Relaxed crystal structures

Nb3Re3Si2B (P-62m), relaxed in r2SCAN:
{"group": "P-62m", "cell": {"a": 6.694, "c": 3.244}, "sites": [["Nb", "3f", 0.3958, 0, 0], ["Re", "3g", 0.7575, 0, 0.5], ["B", "1a", 0, 0, 0], ["Si", "2d", "1/3", "2/3", 0.5]]}

Mo3Re3Si2B (P-62m), relaxed in r2SCAN:
{"group": "P-62m", "cell": {"a": 6.675, "c": 3.096}, "sites": [["Mo", "3f", 0.4004, 0, 0], ["Re", "3g", 0.7545, 0, 0.5], ["B", "1a", 0, 0, 0], ["Si", "2d", "1/3", "2/3", 0.5]]}

Nb3Re3Si2C (P-62m), relaxed in r2SCAN:
{"group": "P-62m", "cell": {"a": 6.712, "c": 3.194}, "sites": [["Nb", "3f", 0.4022, 0, 0], ["Re", "3g", 0.7645, 0, 0.5], ["C", "1a", 0, 0, 0], ["Si", "2d", "1/3", "2/3", 0.5]]}

Mo3Re3BeSi2 (P-62m), relaxed in r2SCAN:
{"group": "P-62m", "cell": {"a": 6.709, "c": 3.117}, "sites": [["Mo", "3f", 0.3932, 0, 0], ["Re", "3g", 0.7418, 0, 0.5], ["Be", "1a", 0, 0, 0], ["Si", "2d", "1/3", "2/3", 0.5]]}

ScReSi (P-62m), relaxed in PBE:
{"group": "P-62m", "cell": {"a": 6.937, "c": 3.445}, "sites": [["Sc", "3f", 0.3936, 0, 0], ["Re", "3g", 0.7402, 0, 0.5], ["Si", "1a", 0, 0, 0], ["Si", "2d", "1/3", "2/3", 0.5]]}

ScReSi (P-62m), relaxed in r2SCAN:
{"group": "P-62m", "cell": {"a": 6.915, "c": 3.431}, "sites": [["Sc", "3f", 0.3925, 0, 0], ["Re", "3g", 0.74, 0, 0.5], ["Si", "1a", 0, 0, 0], ["Si", "2d", "1/3", "2/3", 0.5]]}

Nb3Re3Si2P (P-62m), relaxed in PBE:
{"group": "P-62m", "cell": {"a": 6.697, "c": 3.478}, "sites": [["Nb", "3f", 0.4073, 0, 0], ["Re", "3g", 0.754, 0, 0.5], ["P", "1a", 0, 0, 0], ["Si", "2d", "1/3", "2/3", 0.5]]}

Ti3Re3BeSi2 (P-62m), relaxed in PBE:
{"group": "P-62m", "cell": {"a": 6.722, "c": 3.202}, "sites": [["Ti", "3f", 0.3819, 0, 0], ["Re", "3g", 0.7472, 0, 0.5], ["Be", "1a", 0, 0, 0], ["Si", "2d", "1/3", "2/3", 0.5]]}

Nb3Re3AlSi2 (P-62m), relaxed in PBE:
{"group": "P-62m", "cell": {"a": 6.923, "c": 3.312}, "sites": [["Nb", "3f", 0.4017, 0, 0], ["Re", "3g", 0.7333, 0, 0.5], ["Al", "1a", 0, 0, 0], ["Si", "2d", "1/3", "2/3", 0.5]]}

Ti3Re3Si2P (P-62m), relaxed in PBE:
{"group": "P-62m", "cell": {"a": 6.787, "c": 3.22}, "sites": [["Ti", "3f", 0.4012, 0, 0], ["Re", "3g", 0.7448, 0, 0.5], ["P", "1a", 0, 0, 0], ["Si", "2d", "1/3", "2/3", 0.5]]}

Nb3Re3Si2B (P-6), relaxed in r2SCAN:
{"group": "P-6", "cell": {"a": 6.727, "c": 3.251}, "sites": [["Nb", "3j", 0.3935, 0.9709, 0], ["Re", "3k", 0.7377, 0.9965, 0.5], ["Si", "1a", 0, 0, 0], ["B", "1d", "1/3", "2/3", 0.5], ["Si", "1f", "2/3", "1/3", 0.5]]}

Nb3Re3Si2B (Fmmm), relaxed in r2SCAN:
{"group": "Fmmm", "cell": {"a": 8.178, "b": 8.429, "c": 14.579}, "sites": [["Nb", "8g", 0.1599, 0, 0], ["Nb", "16n", 0.1629, 0, 0.3275], ["Re", "8h", 0, 0.3406, 0], ["Re", "16m", 0, 0.3363, 0.3279], ["B", "8f", 0.25, 0.25, 0.25], ["Si", "16j", 0.25, 0.25, 0.0874]]}
